Relaxed structures from a DFT study of AlBr3 adsorbed on Mo(111)

They can include metastable forms and reference structures, such as a clean host or a free molecule. Learned potentials proposed many of the starting structures, and made any amorphous part.

A slab (AlBr3Mo84), relaxed in rev-vdW-DF2 with the first 42 atoms held:
88
Lattice="11.7814 0 0 -5.8907 10.203 0 0 0 25" pbc="T T F"
Mo 9.257 0.486 6
Mo 1.683 1.943 6
Mo 5.891 3.401 6
Mo -1.683 4.859 6
Mo 2.525 6.316 6
Mo 6.732 7.774 6
Mo -0.841 9.231 6
Mo 6.732 0.972 6.909
Mo -0.841 2.429 6.909
Mo 3.366 3.887 6.909
Mo 7.574 5.344 6.909
Mo 0 6.802 6.909
Mo 4.208 8.26 6.909
Mo -3.366 9.717 6.909
Mo 0 0 7.818
Mo 4.208 1.458 7.818
Mo 8.415 2.915 7.818
Mo 0.842 4.373 7.818
Mo 5.049 5.83 7.818
Mo -2.525 7.288 7.818
Mo 1.683 8.745 7.818
Mo 9.257 0.486 8.727
Mo 1.683 1.943 8.727
Mo 5.891 3.401 8.727
Mo -1.683 4.859 8.727
Mo 2.525 6.316 8.727
Mo 6.732 7.774 8.727
Mo -0.841 9.231 8.727
Mo 6.732 0.972 9.636
Mo -0.841 2.429 9.636
Mo 3.366 3.887 9.636
Mo 7.574 5.344 9.636
Mo 0 6.802 9.636
Mo 4.208 8.26 9.636
Mo -3.366 9.717 9.636
Mo 0 0 10.545
Mo 4.208 1.458 10.545
Mo 8.415 2.915 10.545
Mo 0.842 4.373 10.545
Mo 5.049 5.83 10.545
Mo -2.525 7.288 10.545
Mo 1.683 8.745 10.545
Mo 9.262 0.489 11.467
Mo 1.685 1.939 11.467
Mo 5.891 3.395 11.467
Mo -1.689 4.862 11.465
Mo 2.524 6.316 11.468
Mo 6.737 7.776 11.467
Mo -0.846 9.233 11.467
Mo 6.729 0.964 12.393
Mo -0.841 2.424 12.391
Mo 3.365 3.878 12.405
Mo 7.57 5.341 12.391
Mo -0.004 6.8 12.403
Mo 4.208 8.256 12.405
Mo -3.369 9.713 12.402
Mo 0.834 4.369 13.24
Mo 5.049 5.828 13.242
Mo 1.677 8.746 13.243
Mo 4.2 1.466 13.292
Mo 8.411 2.913 13.289
Mo -2.515 7.286 13.294
Mo 5.877 10.193 13.293
Mo 2.521 6.309 14.228
Mo 9.232 0.466 14.276
Mo 1.661 1.95 14.276
Mo 5.881 3.421 14.28
Mo -1.666 4.849 14.274
Mo 6.728 7.751 14.272
Mo -0.833 9.239 14.277
Mo 6.726 0.968 15.017
Mo -0.847 2.425 15.016
Mo 3.349 3.899 15.043
Mo 7.57 5.343 15.016
Mo 0.014 6.796 15.044
Mo 4.195 8.238 15.04
Mo -3.375 9.714 15.014
Mo 4.188 1.462 15.737
Mo 8.407 2.911 15.731
Mo -2.524 7.287 15.738
Mo 5.876 10.188 15.738
Mo 0.771 4.308 15.846
Mo 5.121 5.807 15.841
Mo 1.64 8.814 15.839
Al 2.509 6.306 16.893
Br 1.121 4.702 18.368
Br 4.585 5.906 18.364
Br 1.81 8.303 18.364

A slab (AlBr3Mo84), relaxed in rev-vdW-DF2 with the first 42 atoms held:
88
Lattice="11.7814 0 0 -5.8907 10.203 0 0 0 25" pbc="T T F"
Mo 9.257 0.486 6
Mo 1.683 1.943 6
Mo 5.891 3.401 6
Mo -1.683 4.859 6
Mo 2.525 6.316 6
Mo 6.732 7.774 6
Mo -0.841 9.231 6
Mo 6.732 0.972 6.909
Mo -0.841 2.429 6.909
Mo 3.366 3.887 6.909
Mo 7.574 5.344 6.909
Mo 0 6.802 6.909
Mo 4.208 8.26 6.909
Mo -3.366 9.717 6.909
Mo 0 0 7.818
Mo 4.208 1.458 7.818
Mo 8.415 2.915 7.818
Mo 0.842 4.373 7.818
Mo 5.049 5.83 7.818
Mo -2.525 7.288 7.818
Mo 1.683 8.745 7.818
Mo 9.257 0.486 8.727
Mo 1.683 1.943 8.727
Mo 5.891 3.401 8.727
Mo -1.683 4.859 8.727
Mo 2.525 6.316 8.727
Mo 6.732 7.774 8.727
Mo -0.841 9.231 8.727
Mo 6.732 0.972 9.636
Mo -0.841 2.429 9.636
Mo 3.366 3.887 9.636
Mo 7.574 5.344 9.636
Mo 0 6.802 9.636
Mo 4.208 8.26 9.636
Mo -3.366 9.717 9.636
Mo 0 0 10.545
Mo 4.208 1.458 10.545
Mo 8.415 2.915 10.545
Mo 0.842 4.373 10.545
Mo 5.049 5.83 10.545
Mo -2.525 7.288 10.545
Mo 1.683 8.745 10.545
Mo 9.264 0.48 11.465
Mo 1.68 1.945 11.474
Mo 5.883 3.399 11.464
Mo -1.681 4.857 11.464
Mo 2.525 6.314 11.469
Mo 6.731 7.78 11.467
Mo -0.837 9.233 11.47
Mo 6.732 0.959 12.387
Mo -0.842 2.423 12.4
Mo 3.361 3.878 12.393
Mo 7.57 5.341 12.392
Mo -0.009 6.799 12.375
Mo 4.206 8.265 12.386
Mo -3.367 9.712 12.395
Mo 8.4 2.899 13.247
Mo -0.005 0.02 13.307
Mo 4.203 1.453 13.299
Mo 0.83 4.382 13.309
Mo 5.07 5.833 13.289
Mo -2.523 7.29 13.26
Mo 1.668 8.732 13.297
Mo 5.89 3.394 14.245
Mo -1.712 4.852 14.179
Mo 2.542 6.306 14.19
Mo 9.232 0.501 14.255
Mo 1.668 1.971 14.295
Mo 6.749 7.789 14.255
Mo -0.855 9.201 14.267
Mo 6.73 0.95 15.021
Mo 3.398 3.898 15.012
Mo 7.584 5.328 15.041
Mo 4.202 8.262 14.998
Mo -3.363 9.711 15.025
Mo -0.873 2.454 15.077
Mo -0.044 6.799 15.089
Mo 4.196 1.447 15.741
Mo 5.071 5.835 15.742
Mo 11.77 0.004 15.753
Mo 0.859 4.399 15.806
Mo 1.728 8.709 15.785
Mo 8.306 2.827 15.864
Mo -2.614 7.33 15.864
Al -1.712 4.729 16.826
Br 1.213 6.713 17.514
Br 8.716 3.119 18.391
Br -2.33 6.677 18.359
